Relaxed structures: Ibam SiSe2(010) on F-43m GaAs(110)

2 cells of SiSe2(010) on 3 of GaAs(110), with [001] along [001]; the film is strained by −0.3% and −3.4% in the plane and +2.8% along its normal. The learned potential PET-MAD placed the film on the substrate, for up to three pairs of terminations. DFT then relaxed up to 6 Å on each side of the interface, with the rest of the substrate held and the rest of the film rigid, and the same atoms of each slab alone.

The strained slab of Ibam SiSe2(010) alone (32 Se and 16 Si atoms), relaxed in r2SCAN+rVV10:
48
Lattice="0 5.6497 0 -11.9848 0 0 0 0 30.72" pbc="T T F"
Se -9.86 1.811 6.682
Se -3.865 1.811 6.686
Se -6.385 4.636 6.685
Se -0.396 4.636 6.685
Si -11.119 0.399 7.932
Si -5.125 0.399 7.934
Si -11.119 3.224 7.932
Si -5.125 3.224 7.933
Se -6.411 1.812 9.166
Se -0.418 1.812 9.167
Se -9.832 4.636 9.164
Se -3.841 4.636 9.168
Se -9.4 1.804 11.648
Se -3.408 1.804 11.648
Se -6.842 4.651 11.646
Se -0.85 4.651 11.646
Si -8.12 0.402 12.893
Si -2.128 0.402 12.893
Si -8.121 3.228 12.872
Si -2.128 3.228 12.872
Se -6.845 1.828 14.121
Se -0.853 1.828 14.121
Se -9.397 4.629 14.122
Se -3.404 4.629 14.122
Se -9.838 1.826 16.6
Se -3.846 1.826 16.6
Se -6.404 4.629 16.602
Se -0.411 4.629 16.602
Si -11.117 0.403 17.826
Si -5.125 0.403 17.826
Si -11.117 3.227 17.847
Si -5.124 3.227 17.847
Se -6.4 1.804 19.076
Se -0.408 1.804 19.076
Se -9.841 4.653 19.075
Se -3.849 4.653 19.075
Se -9.396 1.81 21.569
Se -3.404 1.81 21.569
Se -6.839 4.635 21.568
Se -0.846 4.635 21.568
Si -8.118 0.396 22.803
Si -2.125 0.396 22.803
Si -8.118 3.222 22.803
Si -2.126 3.222 22.803
Se -6.85 1.811 24.045
Se -0.858 1.811 24.045
Se -9.385 4.636 24.046
Se -3.393 4.636 24.046
